Relaxed point defects in Ti2Sn3O10 (Cmm2)

Each is one defect in a periodic cell, named by the atoms that it adds and removes. Nearby atoms may have rearranged, and its site needn't be the most stable one. Unless it was free, the lattice is the bulk crystal's, which may come from another functional.

O in place of one Ti atom (O81Sn24Ti15, charge -3, atomic moments summing to 0.9 μB), loosely relaxed in r2SCAN:
120
Lattice="6.6335 -6.6432 0 -6.6335 -6.6432 0 0 0 -15.5515" pbc="T T T"
Ti 0.018 -6.642 -15.55
Ti -3.296 -3.319 -15.544
O 0.018 -12.04 -14.061
O -3.303 -8.717 -14.067
O 3.333 -8.718 -14.062
O 0.016 -7.896 -14.051
Sn -3.305 -6.644 -14.05
Sn 3.328 -6.647 -14.054
O 0.016 -5.402 -14.064
O -3.301 -4.574 -14.069
O 3.331 -4.574 -14.077
O 0.016 -1.247 -14.076
Sn 0.026 -9.968 -14.003
Sn 0.016 -3.324 -14.047
Ti -3.301 -9.972 -12.521
O -1.338 -9.985 -12.488
O 1.355 -9.975 -12.479
Ti 3.303 -9.976 -12.504
O -1.959 -6.653 -12.525
Ti 0.014 -6.67 -12.51
O 1.98 -6.668 -12.522
Ti -6.618 -6.628 -12.531
O -4.651 -6.635 -12.52
O 4.675 -6.628 -12.531
O -1.337 -3.343 -12.534
O 1.347 -3.33 -12.524
O -3.361 -8.69 -11.075
O 3.399 -8.69 -11.067
O -3.256 -4.609 -11.052
O 3.249 -4.615 -11.075
O 0.002 -12.062 -11.036
O -0.024 -7.908 -11.042
Sn 3.34 -6.653 -10.951
O 0.004 -5.388 -11.016
Sn -0.019 -3.343 -10.954
O -0.015 -1.294 -11.048
Sn -3.294 -6.649 -10.944
Sn -0.024 -9.99 -10.808
O -1.423 -9.985 -9.418
O 1.344 -9.958 -9.429
Sn 3.272 -9.951 -9.377
O -4.568 -6.681 -9.358
Sn 0.005 -6.671 -9.367
O 2.046 -6.718 -9.383
O -1.313 -3.336 -9.356
O 1.244 -3.29 -9.379
Sn 3.259 -3.332 -9.401
Sn 0.01 -0.06 -9.389
O -2.038 -6.656 -9.338
O 4.596 -6.635 -9.346
O 3.058 -4.717 -7.858
O 0.116 -12.136 -7.794
O -3.374 -8.646 -7.772
O 3.359 -8.632 -7.773
Ti -3.327 -6.574 -7.792
Ti 3.275 -6.607 -7.817
O 0.011 -5.285 -7.812
O -3.276 -4.662 -7.78
Ti -0.09 -3.345 -7.793
O 0 -1.393 -7.799
O 0.027 -7.85 -7.732
O -1.509 -10.444 -7.028
Ti 0.018 -13.206 -6.419
O -1.989 -6.667 -6.376
Ti 0.026 -6.731 -6.383
O -4.601 -6.628 -6.358
O 4.646 -6.586 -6.412
O -1.292 -3.323 -6.362
O 1.32 -3.327 -6.373
Ti 3.216 -3.27 -6.389
Ti 3.238 -9.916 -6.342
O 2.027 -6.663 -6.343
O 1.478 -9.959 -6.223
O -1.407 -9.507 -6.067
O -0.008 -11.974 -4.821
Sn 0.174 -9.941 -4.758
O -3.45 -8.66 -4.765
O 3.408 -8.663 -4.76
O 0.077 -7.892 -4.759
Sn -3.284 -6.624 -4.787
Sn 3.368 -6.623 -4.802
O 0.01 -5.33 -4.774
O -3.226 -4.595 -4.759
O 3.378 -4.572 -4.827
Sn 0.025 -3.304 -4.779
O 0.023 -1.278 -4.778
Sn -3.268 -9.958 -3.193
O -1.227 -9.934 -3.195
O -1.995 -6.679 -3.17
Sn -6.6 -6.637 -3.204
O -4.581 -6.582 -3.168
Sn 0.037 -6.592 -3.182
O 2.07 -6.614 -3.179
O 4.642 -6.611 -3.175
O 1.333 -3.353 -3.156
Sn -3.25 -3.319 -3.164
O 1.36 -9.967 -3.109
O -1.242 -3.303 -3.143
Sn 0.021 -9.951 -1.565
Sn -3.288 -6.641 -1.592
Sn 3.348 -6.635 -1.595
Sn 0.049 -3.314 -1.581
O 0.012 -12.008 -1.541
O -3.29 -8.694 -1.537
O 3.347 -8.687 -1.523
O 0.032 -7.898 -1.538
O 0.016 -5.367 -1.511
O -3.269 -4.59 -1.516
O 3.369 -4.581 -1.538
O 0.036 -1.257 -1.538
Ti -3.287 -9.963 -0.003
O -1.318 -9.953 -0.009
O 1.366 -9.964 -0.012
O -1.95 -6.654 -0.03
Ti -6.617 -6.647 -0.019
O -4.643 -6.641 -0.041
O 1.992 -6.639 -0.042
O 4.685 -6.642 -0.035
O -1.318 -3.31 -0.036
O 1.377 -3.32 -0.027

O in place of one Sn atom (O81Sn23Ti16, charge -2), loosely relaxed in r2SCAN:
120
Lattice="6.6335 -6.6432 0 -6.6335 -6.6432 0 0 0 -15.5515" pbc="T T T"
O -1.323 -10.338 -15.547
Ti 3.247 -9.967 -15.547
Ti 0 -6.731 -15.475
Ti 3.202 -3.359 -15.492
O -0.625 -10.601 -14.308
O -0.087 -11.966 -14.219
O -3.316 -8.72 -14.082
O 3.355 -8.707 -14.045
O -0.016 -7.843 -14.032
Sn 3.312 -6.66 -14.044
Sn -3.324 -6.635 -14.041
O -0.002 -5.38 -14.037
O -3.278 -4.579 -14.045
O 3.263 -4.582 -14.034
Sn -0.061 -3.318 -14.008
O 0.014 -1.164 -14.035
Ti 3.2 -9.959 -12.554
Ti -0.011 -6.716 -12.588
Ti -3.284 -9.935 -12.495
O -1.997 -6.683 -12.487
O 1.967 -6.663 -12.506
O -4.695 -6.581 -12.516
O 4.662 -6.577 -12.496
Ti 6.611 -6.639 -12.483
O -1.362 -3.275 -12.465
O 1.306 -3.267 -12.508
O 1.438 -9.97 -12.391
O -1.56 -9.878 -12.212
O -0.011 -11.986 -10.998
Sn 0.015 -9.925 -11.007
O 3.356 -8.651 -10.96
O 0.018 -7.885 -10.974
O -0.009 -5.36 -10.982
O -3.261 -4.595 -10.955
O -0.017 -1.226 -11.001
O -3.494 -8.638 -10.937
Sn -3.338 -6.615 -10.93
Sn 3.283 -6.627 -10.931
O 3.181 -4.599 -10.945
Sn -0.006 -3.329 -10.944
Sn -0.013 -13.24 -9.361
Sn -3.324 -9.943 -9.368
Sn 3.316 -9.942 -9.38
Sn -0.011 -6.609 -9.377
O 1.261 -9.956 -9.312
O -1.27 -9.948 -9.309
O -2.06 -6.66 -9.3
O -4.609 -6.596 -9.294
O 2.038 -6.648 -9.279
O 4.583 -6.604 -9.313
O -1.266 -3.292 -9.298
O 1.25 -3.301 -9.29
O -0.006 -11.941 -7.75
Ti -0.001 -9.925 -7.832
O 3.326 -8.629 -7.759
O -0.004 -7.95 -7.765
Ti -3.319 -6.629 -7.806
Ti 3.31 -6.635 -7.806
O -0.009 -5.31 -7.752
O -3.308 -4.635 -7.766
O 3.316 -4.635 -7.756
Ti -0.007 -3.304 -7.806
O -0.008 -1.301 -7.771
O -3.321 -8.63 -7.749
Ti -0.001 -13.272 -6.352
O -1.323 -9.954 -6.365
O 1.328 -9.948 -6.38
O -4.639 -6.642 -6.375
O -1.99 -6.637 -6.377
O 1.993 -6.637 -6.375
O 4.644 -6.631 -6.376
O -1.318 -3.315 -6.367
O 1.332 -3.309 -6.383
Ti -3.296 -9.96 -6.334
Ti 3.315 -9.958 -6.338
Ti -0.002 -6.628 -6.33
O 0.02 -12.009 -4.827
Sn 0.01 -9.958 -4.788
O -3.301 -8.703 -4.798
O 3.329 -8.695 -4.819
O -0.001 -7.911 -4.81
Sn -3.312 -6.651 -4.796
Sn 3.323 -6.642 -4.797
O 0.018 -5.379 -4.806
O -3.317 -4.599 -4.822
O 3.314 -4.588 -4.803
Sn 0.035 -3.322 -4.799
O 0.006 -1.267 -4.829
O -1.257 -9.999 -3.15
O 1.309 -9.967 -3.2
O -4.59 -6.685 -3.186
O -2.017 -6.677 -3.204
Sn 0.006 -6.663 -3.15
O 2.031 -6.668 -3.198
Sn -6.618 -6.644 -3.205
O 4.62 -6.608 -3.203
Sn -3.296 -3.334 -3.173
O -1.268 -3.332 -3.225
O 1.308 -3.299 -3.173
Sn -3.289 -9.971 -3.146
O 0.048 -12.048 -1.574
O 3.409 -8.684 -1.592
Sn -3.283 -6.658 -1.585
Sn 3.317 -6.66 -1.597
O -3.221 -4.625 -1.579
Sn -0.03 -3.374 -1.592
O -0.004 -1.296 -1.581
Sn 0.072 -9.99 -1.537
O -3.223 -8.723 -1.49
O -0.036 -7.949 -1.521
O 0.016 -5.395 -1.548
O 3.282 -4.607 -1.529
O 1.498 -9.959 -0.176
Ti -0.008 -0.076 -0.09
O -4.662 -6.672 -0.047
O -1.967 -6.653 -0.015
O 1.974 -6.67 -0.037
O 4.663 -6.659 -0.048
O -1.317 -3.286 -0.035
O 1.322 -3.298 -0.018

O in place of one Sn atom (O81Sn23Ti16, charge -4), loosely relaxed in r2SCAN:
120
Lattice="6.6335 -6.6432 0 -6.6335 -6.6432 0 0 0 -15.5515" pbc="T T T"
Ti 0.009 -13.201 -15.456
Ti -3.281 -9.972 -15.514
Ti 3.266 -9.966 -15.525
Ti 0.01 -6.74 -15.493
O 4.667 -6.641 -15.545
O -1.601 -10.585 -14.972
O 0.094 -12.124 -13.985
O -3.365 -8.705 -14.028
O 3.35 -8.712 -14.032
O 0.025 -7.849 -14.035
Sn -3.313 -6.652 -14.028
Sn 3.293 -6.65 -14.013
O 0.006 -5.407 -14.028
O -3.272 -4.587 -14.035
Sn 0.001 -3.343 -14.015
O 0.006 -1.266 -14.04
O 3.05 -4.63 -13.921
Ti 0.016 -13.247 -12.566
Ti 0.008 -6.739 -12.593
Ti -3.282 -9.988 -12.543
Ti 3.244 -9.971 -12.548
O -1.966 -6.686 -12.486
O -4.644 -6.637 -12.467
O 4.667 -6.616 -12.484
O -1.349 -3.33 -12.476
O 1.313 -3.27 -12.451
O 1.968 -6.74 -12.45
O -1.523 -9.995 -12.312
O 1.487 -9.963 -12.343
O 0.012 -12.023 -10.966
Sn -0.011 -9.974 -11.041
O -0.017 -7.923 -10.963
O 0.005 -5.368 -10.96
O -3.4 -8.672 -10.913
O 3.415 -8.678 -10.927
Sn -3.298 -6.657 -10.922
Sn 3.333 -6.653 -10.92
O -3.234 -4.63 -10.934
O 3.205 -4.634 -10.917
Sn -0.017 -3.324 -10.934
O -0.01 -1.282 -10.934
Sn -6.62 -6.648 -9.367
Sn 0.013 -6.63 -9.381
Sn -3.314 -3.333 -9.372
Sn 3.32 -3.328 -9.369
O -1.257 -9.975 -9.301
O 1.267 -9.966 -9.316
O -2.034 -6.661 -9.274
O 2.058 -6.676 -9.274
O -4.574 -6.612 -9.274
O 4.598 -6.61 -9.273
O -1.263 -3.326 -9.261
O 1.263 -3.32 -9.265
Ti 0.015 -9.967 -7.852
O 0.016 -11.955 -7.751
O -3.312 -8.636 -7.751
O 3.332 -8.637 -7.756
O 0.019 -7.962 -7.761
Ti -3.305 -6.642 -7.804
Ti 3.327 -6.645 -7.802
Ti 0.013 -3.322 -7.806
O 0.014 -5.32 -7.748
O -3.299 -4.642 -7.745
O 3.324 -4.642 -7.743
O 0.016 -1.311 -7.738
O 1.343 -9.959 -6.374
O -1.313 -9.946 -6.377
O -4.625 -6.628 -6.36
O -1.974 -6.649 -6.372
O 2.011 -6.634 -6.361
O 4.659 -6.64 -6.369
O -1.308 -3.303 -6.358
O 1.347 -3.318 -6.367
Ti -3.291 -9.957 -6.33
Ti 0.016 -6.655 -6.336
Ti -6.614 -6.632 -6.319
Ti -3.302 -3.311 -6.329
O 0.003 -12.006 -4.806
Sn 0.014 -9.948 -4.802
O -3.309 -8.682 -4.812
O 3.34 -8.681 -4.815
O 0.034 -7.891 -4.809
Sn -3.291 -6.632 -4.791
Sn 3.344 -6.627 -4.787
O 0.005 -5.363 -4.826
O -3.268 -4.582 -4.819
O 3.358 -4.574 -4.809
Sn 0.035 -3.309 -4.789
O 0.033 -1.251 -4.802
O 1.343 -9.972 -3.233
Sn -3.281 -9.943 -3.15
O -1.243 -9.928 -3.191
O -2.005 -6.676 -3.199
O -4.59 -6.569 -3.207
Sn 0.027 -6.587 -3.156
O 2.061 -6.612 -3.199
O 4.633 -6.622 -3.196
O 1.316 -3.352 -3.203
Sn -3.262 -3.311 -3.164
O -1.246 -3.295 -3.203
Sn -6.611 -6.63 -3.136
Sn 0.129 -9.939 -1.579
O -3.468 -8.652 -1.591
O 3.391 -8.665 -1.581
O 0.092 -7.88 -1.586
Sn -3.304 -6.635 -1.586
Sn 3.35 -6.632 -1.574
O -3.227 -4.604 -1.583
O 3.351 -4.589 -1.557
Sn 0.032 -3.301 -1.556
O -0.023 -11.976 -1.527
O 0.006 -5.348 -1.544
O 0.029 -1.252 -1.543
O -1.397 -9.464 -0.316
O 1.492 -9.971 -0.148
O -1.963 -6.665 -0.031
O 1.987 -6.671 -0.039
O -4.649 -6.594 -0.03
O -1.32 -3.31 -0.028
O 1.352 -3.349 -0.006

O in place of one Sn atom (O81Sn23Ti16, charge -1, atomic moments summing to 0.9 μB), loosely relaxed in r2SCAN:
120
Lattice="6.6335 -6.6432 0 -6.6335 -6.6432 0 0 0 -15.5515" pbc="T T T"
O -1.252 -10.27 -15.48
Ti 3.248 -9.961 -15.548
Ti -0.005 -6.727 -15.475
Ti 3.161 -3.335 -15.491
O -0.482 -10.536 -14.329
O -0.142 -11.838 -14.219
O -3.338 -8.715 -14.073
O 3.348 -8.707 -14.049
O -0.018 -7.844 -14.039
Sn 3.309 -6.664 -14.041
Sn -3.337 -6.628 -14.035
O -0.003 -5.383 -14.04
O -3.295 -4.575 -14.05
O 3.272 -4.579 -14.047
Sn -0.077 -3.321 -13.998
O -0.005 -1.112 -14.045
Ti -0.016 -6.732 -12.587
Ti -3.287 -9.951 -12.493
Ti 3.181 -9.958 -12.544
O -2.003 -6.674 -12.494
O 1.969 -6.66 -12.505
O -4.711 -6.598 -12.507
O 4.672 -6.587 -12.497
O -1.364 -3.268 -12.457
O 1.301 -3.26 -12.507
O 1.421 -9.981 -12.403
Ti -0.02 -0.096 -12.384
O -1.529 -9.951 -12.306
O -0.012 -12.017 -10.99
Sn -0.004 -9.949 -11.012
O 3.344 -8.654 -10.964
O -3.431 -8.65 -10.954
O -0.004 -7.91 -10.987
O -0.008 -5.39 -10.983
O -3.276 -4.595 -10.961
O 3.196 -4.598 -10.952
O -0.012 -1.268 -10.954
Sn -3.329 -6.615 -10.928
Sn 3.283 -6.629 -10.927
Sn -0.013 -3.378 -10.935
Sn -3.325 -9.945 -9.363
Sn 3.311 -9.945 -9.381
Sn -0.012 -6.636 -9.378
Sn -0.011 -13.233 -9.327
O -1.272 -9.964 -9.326
O 1.254 -9.964 -9.323
O -2.059 -6.658 -9.299
O 2.036 -6.652 -9.283
O -4.608 -6.614 -9.3
O 4.586 -6.609 -9.314
O -1.269 -3.308 -9.296
O 1.253 -3.308 -9.298
Ti 0.004 -9.925 -7.839
O -3.32 -8.631 -7.753
O 3.328 -8.63 -7.765
O -0.006 -7.96 -7.767
Ti -3.316 -6.633 -7.804
Ti 3.31 -6.636 -7.806
O -0.006 -5.319 -7.76
O -3.312 -4.638 -7.769
O 3.316 -4.638 -7.757
Ti -0.01 -3.316 -7.806
O -0.007 -1.31 -7.766
O -0.003 -11.938 -7.737
O -1.327 -9.949 -6.372
O 1.332 -9.943 -6.388
O -4.641 -6.644 -6.372
O -1.989 -6.639 -6.376
O 1.992 -6.637 -6.375
O 4.646 -6.634 -6.375
O -1.313 -3.318 -6.368
O 1.337 -3.315 -6.382
Ti -0.001 -13.282 -6.348
Ti -3.297 -9.962 -6.333
Ti 3.316 -9.96 -6.341
Ti -0.001 -6.622 -6.331
O 0.014 -11.999 -4.836
Sn 0.007 -9.95 -4.807
O -3.305 -8.7 -4.791
O 3.333 -8.691 -4.821
O 0.001 -7.908 -4.807
Sn -3.312 -6.646 -4.795
Sn 3.323 -6.639 -4.798
O 0.016 -5.38 -4.806
O -3.31 -4.594 -4.821
O 3.321 -4.585 -4.794
Sn 0.04 -3.323 -4.8
O 0.01 -1.266 -4.824
Sn 0.011 -13.262 -3.225
O 1.32 -9.969 -3.225
O -4.596 -6.669 -3.179
O -2.021 -6.672 -3.2
Sn 0.004 -6.664 -3.151
O 2.033 -6.651 -3.194
O 4.619 -6.608 -3.196
Sn -3.285 -3.323 -3.177
O -1.262 -3.325 -3.225
O 1.311 -3.309 -3.163
Sn -3.285 -9.965 -3.142
O -1.251 -9.99 -3.148
O 0.026 -12.039 -1.57
Sn 0.106 -9.981 -1.58
O 3.394 -8.676 -1.587
Sn -3.281 -6.64 -1.582
Sn 3.312 -6.648 -1.593
O -3.232 -4.609 -1.578
Sn -0.035 -3.393 -1.597
O 0.002 -1.3 -1.594
O -3.242 -8.712 -1.478
O -0.039 -7.953 -1.523
O 0.012 -5.402 -1.545
O 3.319 -4.587 -1.502
O 1.483 -9.963 -0.165
Ti -0.015 -0.123 -0.147
O -1.979 -6.651 -0.01
O 1.977 -6.659 -0.037
O -4.687 -6.638 -0.042
O 4.675 -6.646 -0.043
O -1.315 -3.272 -0.035
O 1.307 -3.279 -0.011

O in place of one Sn atom (O81Sn23Ti16, charge -3, atomic moments summing to 0.9 μB), loosely relaxed in r2SCAN:
120
Lattice="6.6335 -6.6432 0 -6.6335 -6.6432 0 0 0 -15.5515" pbc="T T T"
Ti 0.035 -13.221 -15.457
Ti 3.258 -9.961 -15.524
Ti 0.029 -6.693 -15.492
O 4.677 -6.578 -15.537
Ti 3.203 -3.305 -15.488
O -1.49 -10.551 -14.966
O -3.344 -8.72 -14.059
O 0.017 -7.827 -14.055
O 0.117 -12.147 -13.99
O 3.356 -8.709 -14.036
Sn 3.295 -6.654 -14.014
Sn -3.3 -6.636 -14.032
O 0.012 -5.391 -14.028
O -3.278 -4.582 -14.04
O 3.044 -4.611 -13.955
Sn -0.054 -3.334 -13.996
O -0.005 -1.278 -14.044
Ti 0.02 -13.258 -12.562
Ti 0.009 -6.743 -12.587
Ti 3.214 -9.973 -12.534
O -4.636 -6.669 -12.476
O -1.965 -6.687 -12.49
O 1.969 -6.728 -12.454
O 4.661 -6.604 -12.488
Ti 3.333 -3.368 -12.505
O -1.37 -3.333 -12.456
O 1.301 -3.267 -12.462
O -1.519 -10.015 -12.397
O 1.461 -9.957 -12.364
Sn -0.038 -9.978 -11.06
O 0.01 -12.024 -10.977
O -0.031 -7.931 -10.976
O 0.006 -5.374 -10.964
O -3.372 -8.686 -10.924
O 3.392 -8.684 -10.931
Sn -3.298 -6.662 -10.92
Sn 3.334 -6.664 -10.916
O -3.264 -4.635 -10.942
O 3.219 -4.633 -10.928
Sn -0.026 -3.33 -10.924
O -0.014 -1.284 -10.938
Sn -6.622 -6.647 -9.367
Sn 0.012 -6.637 -9.381
Sn -3.325 -3.34 -9.373
Sn 3.314 -3.332 -9.355
O -1.265 -9.981 -9.322
O 1.255 -9.966 -9.326
O -2.035 -6.66 -9.278
O 2.056 -6.671 -9.28
O -4.576 -6.63 -9.279
O 4.597 -6.612 -9.276
O -1.27 -3.332 -9.259
O 1.263 -3.32 -9.271
Ti 0.021 -9.969 -7.861
O 0.019 -11.956 -7.755
O 3.332 -8.64 -7.76
O 0.017 -7.965 -7.763
Ti -3.31 -6.644 -7.805
Ti 3.325 -6.648 -7.8
O 0.017 -5.321 -7.751
Ti 0.005 -3.323 -7.805
O -3.307 -8.637 -7.748
O -3.306 -4.645 -7.748
O 3.324 -4.645 -7.739
O 0.014 -1.312 -7.74
O 1.342 -9.956 -6.381
O -1.317 -9.95 -6.378
O -4.623 -6.635 -6.356
O -1.971 -6.647 -6.372
O 2.013 -6.637 -6.356
O 4.661 -6.636 -6.366
O -1.304 -3.309 -6.357
O 1.353 -3.316 -6.368
Ti -3.288 -9.957 -6.324
Ti -6.615 -6.638 -6.321
Ti 0.017 -6.649 -6.337
Ti -3.304 -3.312 -6.33
O 0.007 -12.001 -4.803
Sn 0.007 -9.946 -4.812
O -3.295 -8.689 -4.795
O 3.35 -8.679 -4.817
O 0.027 -7.892 -4.804
Sn -3.286 -6.635 -4.79
Sn 3.348 -6.627 -4.784
O 0.016 -5.365 -4.82
O -3.271 -4.582 -4.82
O 3.359 -4.573 -4.792
Sn 0.049 -3.31 -4.794
O 0.03 -1.249 -4.798
O 1.358 -9.961 -3.265
O -1.228 -9.932 -3.155
O -1.998 -6.666 -3.194
O -4.583 -6.588 -3.2
Sn 0.035 -6.594 -3.152
O 2.069 -6.608 -3.186
O 4.638 -6.603 -3.188
Sn -3.254 -3.309 -3.169
O -1.244 -3.301 -3.218
O 1.319 -3.339 -3.185
Sn -3.275 -9.95 -3.136
Sn -6.604 -6.619 -3.136
Sn 0.199 -9.933 -1.606
O -3.436 -8.663 -1.56
O 3.394 -8.663 -1.58
O 0.074 -7.891 -1.573
Sn -3.292 -6.628 -1.586
Sn 3.363 -6.632 -1.568
O -3.243 -4.598 -1.583
Sn -0.007 -3.293 -1.573
O 0 -11.961 -1.518
O 0.018 -5.337 -1.547
O 3.366 -4.573 -1.501
O 0.02 -1.251 -1.545
O -1.397 -9.532 -0.267
O 1.481 -9.957 -0.119
O -1.953 -6.676 -0.033
O 1.995 -6.661 -0.04
O -4.635 -6.619 -0.031
O -1.328 -3.315 -0.032
O 1.324 -3.315 -0.007

Ti in place of one O atom (O79Sn24Ti17, charge +2), loosely relaxed in r2SCAN:
120
Lattice="6.6335 -6.6432 0 -6.6335 -6.6432 0 0 0 -15.5515" pbc="T T T"
Ti 0.009 -13.275 -15.546
Ti 0.001 -6.642 -15.545
Ti -3.326 -3.331 -15.531
Ti 3.312 -3.321 -15.544
O 0.001 -12.04 -14.03
Sn 0.009 -9.961 -14.03
O -3.325 -8.722 -14.036
O 3.298 -8.72 -14.024
O 0.013 -7.886 -14.037
Sn -3.307 -6.644 -14.044
Sn 3.304 -6.646 -14.037
O -0.008 -5.399 -14.035
O -3.314 -4.565 -14.025
O 3.316 -4.567 -14.03
Sn -0.008 -3.317 -14.025
O 0.01 -1.242 -14.033
Ti 0.011 -6.638 -12.551
O -1.354 -9.965 -12.501
O 1.347 -9.977 -12.48
Ti 3.309 -9.957 -12.534
Ti -6.625 -6.643 -12.55
O -4.669 -6.639 -12.514
O -1.965 -6.649 -12.495
O 1.984 -6.632 -12.478
O 4.683 -6.65 -12.513
O -1.346 -3.309 -12.481
O 1.355 -3.325 -12.494
Ti 3.314 -3.331 -12.548
O -0.002 -12.021 -10.973
O -3.326 -8.687 -10.981
O 3.323 -8.686 -10.988
O 0.025 -7.935 -11.011
Sn -3.34 -6.645 -10.962
O 0.021 -5.364 -10.997
O -3.306 -4.597 -10.986
O 3.347 -4.59 -10.977
O 0.035 -1.271 -10.972
Sn -0.032 -9.98 -10.939
Sn 3.389 -6.637 -10.945
Sn 0.013 -3.314 -10.939
Sn 3.291 -9.969 -9.388
Sn -3.336 -9.939 -9.371
Sn -6.537 -6.651 -9.357
O -1.959 -6.658 -9.386
Sn 0.088 -6.67 -9.425
O 1.257 -9.975 -9.313
O -1.285 -9.91 -9.272
O 2.104 -6.65 -9.333
O 4.66 -6.694 -9.275
O -4.506 -6.598 -9.276
O -1.293 -3.31 -9.306
O 1.255 -3.32 -9.285
Ti 3.328 -6.668 -7.856
Ti -2.996 -6.503 -7.873
O 0.045 -11.953 -7.762
Ti 0.037 -9.89 -7.823
O 3.284 -8.642 -7.788
O 0.067 -7.962 -7.784
O 0.005 -5.349 -7.825
O 3.343 -4.66 -7.821
Ti -0.089 -3.49 -7.846
O -3.438 -8.542 -7.689
O -3.297 -4.643 -7.732
O 0.226 -1.314 -7.663
O -1.299 -9.96 -6.363
O 1.328 -9.972 -6.35
Ti -4.898 -8.231 -6.364
O -1.867 -6.626 -6.425
O 2.003 -6.596 -6.385
O -1.344 -3.273 -6.376
Ti 3.292 -9.862 -6.296
Ti 0.075 -6.691 -6.278
O 4.591 -6.719 -6.346
Ti 6.43 -6.45 -6.313
O 1.267 -3.473 -6.324
Ti 3.417 -3.509 -6.299
O -3.505 -8.744 -4.881
Sn -3.425 -6.474 -4.867
O 0.204 -1.331 -4.888
O -0.015 -12.012 -4.769
Sn 0.002 -9.953 -4.763
O 3.262 -8.669 -4.786
O 0.064 -7.917 -4.809
O -0.023 -5.413 -4.792
O 3.389 -4.639 -4.751
O -3.237 -4.468 -4.786
Sn 3.255 -6.652 -4.745
Sn -0.129 -3.405 -4.734
O -2.084 -6.676 -3.274
O 1.265 -9.981 -3.162
O -1.326 -9.891 -3.204
O 4.617 -6.731 -3.201
O 1.244 -3.373 -3.186
Sn 3.272 -3.302 -3.156
Sn 3.281 -9.927 -3.105
Sn -0.052 -6.662 -3.138
O -4.626 -6.572 -3.148
O 1.995 -6.633 -3.147
O -1.33 -3.243 -3.133
Sn 0.007 -0.044 -3.142
Sn -0.046 -9.974 -1.573
Sn -3.308 -6.637 -1.599
Sn 3.332 -6.629 -1.57
O -0.056 -12.022 -1.534
O -3.348 -8.689 -1.531
O 3.286 -8.674 -1.492
O -0.025 -7.922 -1.522
O -0.056 -5.378 -1.532
O -3.296 -4.584 -1.514
O 3.335 -4.585 -1.539
Sn -0.007 -3.331 -1.55
O 0.02 -1.285 -1.512
O -1.361 -9.96 -0.004
O 1.335 -9.983 -0.031
O -1.971 -6.654 -0.031
O -4.665 -6.623 -0.028
O 1.958 -6.62 -0.028
O 4.663 -6.645 -0.009
O -1.356 -3.313 -0.003
O 1.347 -3.346 -0.009

Ti in place of one O atom (O79Sn24Ti17, charge +4), loosely relaxed in r2SCAN:
120
Lattice="6.6335 -6.6432 0 -6.6335 -6.6432 0 0 0 -15.5515" pbc="T T T"
Ti 0.009 -13.266 -15.544
Ti 3.311 -9.962 -15.532
Ti -0.001 -6.645 -15.545
Ti 3.312 -3.326 -15.54
O 0 -12.037 -14.03
Sn 0.017 -9.956 -14.032
O -3.33 -8.719 -14.036
O 3.294 -8.717 -14.025
O 0.019 -7.879 -14.037
Sn -3.305 -6.639 -14.045
Sn 3.297 -6.643 -14.036
O -0.014 -5.393 -14.035
O -3.305 -4.56 -14.021
O 3.316 -4.563 -14.029
Sn -0.011 -3.314 -14.024
O 0.014 -1.238 -14.034
Ti 3.312 -9.961 -12.554
Ti -6.626 -6.645 -12.573
Ti 0.011 -6.622 -12.569
Ti 3.315 -3.319 -12.568
O -1.361 -9.954 -12.511
O 1.351 -9.979 -12.478
O -4.673 -6.631 -12.514
O -1.965 -6.65 -12.491
O 1.98 -6.617 -12.474
O 4.687 -6.648 -12.519
O -1.345 -3.294 -12.473
O 1.359 -3.32 -12.495
O -0.014 -12.003 -10.972
Sn -0.045 -9.974 -10.96
O -3.339 -8.681 -10.964
O 3.319 -8.665 -10.982
O 0.026 -7.943 -11.013
Sn -3.348 -6.639 -10.973
Sn 3.398 -6.625 -10.959
O 0.009 -5.353 -10.981
O -3.296 -4.593 -10.972
O 3.349 -4.588 -10.964
Sn 0.028 -3.301 -10.949
O 0.04 -1.259 -10.949
Sn 3.301 -9.94 -9.41
O -1.975 -6.683 -9.368
Sn 0.068 -6.687 -9.448
Sn -6.544 -6.611 -9.374
Sn 3.289 -3.303 -9.38
O 1.266 -9.988 -9.317
O -1.286 -9.894 -9.254
O -4.505 -6.594 -9.252
O 2.087 -6.629 -9.336
O -1.284 -3.281 -9.297
O 4.65 -6.694 -9.241
O 1.242 -3.301 -9.244
Ti 0.078 -9.865 -7.873
Ti 3.255 -6.726 -7.89
Ti -3.022 -6.467 -7.895
Ti -0.127 -3.578 -7.873
O 0.006 -11.935 -7.754
O 3.283 -8.64 -7.772
O 0.074 -7.97 -7.787
O -0.019 -5.379 -7.827
O 3.352 -4.643 -7.806
O -3.264 -4.626 -7.75
O -3.499 -8.584 -7.618
O 0.311 -1.178 -7.57
O 1.341 -9.985 -6.352
Ti -4.925 -8.308 -6.43
O -1.889 -6.654 -6.432
O 1.994 -6.604 -6.386
O -1.304 -3.266 -6.386
O -1.253 -10.007 -6.33
Ti 3.282 -9.912 -6.271
Ti 0.042 -6.705 -6.254
O 4.542 -6.628 -6.323
Ti 6.302 -6.354 -6.293
Ti 3.587 -3.665 -6.259
O 1.315 -3.47 -6.329
O -3.501 -8.811 -4.962
O 0.252 -1.264 -4.979
Sn -3.434 -6.539 -4.869
O -0.017 -12.004 -4.764
O 3.272 -8.703 -4.795
O 0.074 -7.915 -4.806
O -0.03 -5.413 -4.804
O -3.238 -4.508 -4.798
Sn 0.061 -9.941 -4.734
Sn 3.197 -6.7 -4.719
O 3.395 -4.671 -4.734
Sn -0.111 -3.401 -4.733
O -2.094 -6.712 -3.289
O -1.314 -9.889 -3.22
O 4.612 -6.745 -3.222
O -4.63 -6.602 -3.165
O 1.253 -3.342 -3.206
O -1.316 -3.216 -3.153
O 1.286 -9.992 -3.144
Sn -3.35 -9.929 -3.142
Sn 3.298 -9.948 -3.091
Sn -0.066 -6.653 -3.121
O 1.977 -6.632 -3.131
Sn 0.003 -0.041 -3.124
Sn -0.048 -9.97 -1.561
Sn -3.315 -6.639 -1.594
Sn 3.337 -6.629 -1.563
O 3.339 -4.582 -1.552
O -0.061 -12.017 -1.54
O -3.349 -8.684 -1.533
O 3.293 -8.676 -1.497
O -0.029 -7.921 -1.522
O -0.068 -5.364 -1.54
O -3.278 -4.595 -1.518
Sn 0.002 -3.325 -1.544
O 0.02 -1.283 -1.515
O -1.363 -9.957 0
O 1.34 -9.984 -0.033
O -1.97 -6.658 -0.033
O -4.667 -6.615 -0.028
O 1.957 -6.613 -0.031
O 4.665 -6.641 -0.006
O -1.356 -3.302 -0.006
O 1.349 -3.347 -0.007
